Relaxed structures: In0.4375Ga0.5625As/In0.125Al0.1875Ga0.6875As0.4375P0.5625 on GaAs(001)

Each layer is strained to the substrate's lattice, and an alloy is one quasirandom cell.

A superlattice of the two layers (Al5As34Ga30In13P14), relaxed in r2SCAN:
96
Lattice="7.9917 0 0 0 7.9917 0 0 0 34.6594" pbc="T T T"
Ga 4.005 3.965 0.779
In 7.976 4.002 0.758
In 7.975 7.986 0.774
Ga 4.002 0.033 0.862
As 5.893 3.982 2.321
As 2.092 4.068 2.256
As 2.064 7.923 2.311
As 5.919 0.019 2.374
Ga 5.946 5.978 3.747
In 2.026 2.021 3.832
Ga 5.945 2.02 3.789
Ga 2.047 5.974 3.756
As 7.987 5.913 5.11
As 4.002 5.992 5.239
As 7.867 2.093 5.264
As 4.105 1.995 5.374
Ga 4.023 4.033 6.711
Ga 7.942 4.05 6.7
Ga 4.038 7.949 6.72
In 7.954 7.952 6.73
As 1.996 4.004 8.06
As 2.111 0.002 8.17
As 5.972 4.105 8.182
As 5.882 7.89 8.291
In 2.072 2.037 9.764
In 5.937 2.032 9.765
In 2.056 5.964 9.763
Ga 5.932 5.966 9.759
As 7.881 5.985 11.173
As 0.007 2.004 11.299
As 4.104 5.957 11.385
As 4.008 2.027 11.515
Ga 4.04 7.948 12.828
Ga 4.043 4.035 12.913
In 7.941 4.038 12.874
In 7.941 7.948 12.854
As 2.083 4.115 14.34
As 2.107 7.869 14.281
As 5.873 7.983 14.436
As 5.904 3.998 14.497
In 2.051 1.976 15.791
Ga 2.057 6.015 15.845
Ga 5.916 1.972 15.883
Ga 5.938 6.014 15.894
As 0.021 6.096 17.205
As 7.913 1.885 17.251
As 4.048 1.998 17.445
As 3.977 5.999 17.379
In 0.02 3.996 18.732
Ga 3.971 4.012 18.827
Al 0.034 7.984 18.758
Ga 3.963 7.98 18.832
P 1.98 0.012 20.158
P 2.065 3.98 20.21
As 6.018 7.985 20.195
As 5.927 3.997 20.274
Ga 2.008 1.998 21.546
Ga 1.975 5.991 21.481
Al 5.991 1.98 21.643
Ga 6.036 6.008 21.631
P 0.03 2.006 22.916
P 3.972 1.996 22.929
P 0.06 5.987 22.897
As 3.952 6 22.922
Al 0.078 7.982 24.214
Ga 3.922 0.043 24.267
Ga 0.036 4.009 24.253
Ga 3.967 3.96 24.302
As 6.002 7.916 25.535
P 1.993 0.014 25.631
P 1.985 3.978 25.649
P 6.011 4.065 25.56
Ga 2.004 5.998 26.942
Ga 1.967 1.986 26.991
Ga 5.981 5.959 26.982
In 6.035 2.021 27.054
As 3.97 5.981 28.415
As 0.017 6.073 28.363
P 0.132 1.91 28.451
As 3.882 2.011 28.501
Al 0.077 0.027 29.854
In 0.073 3.97 29.892
Ga 3.918 4.015 29.894
Ga 3.933 7.975 29.862
As 5.992 0.03 31.207
As 5.888 3.975 31.317
P 2.014 7.983 31.268
P 2.105 4.002 31.386
Ga 2.011 6.02 32.641
Ga 5.997 6.026 32.624
Ga 2.06 1.972 32.657
Al 5.945 1.972 32.712
P 0.015 1.991 33.891
P 7.986 6.001 33.884
P 3.99 1.966 34.111
As 4.019 6.029 34.084
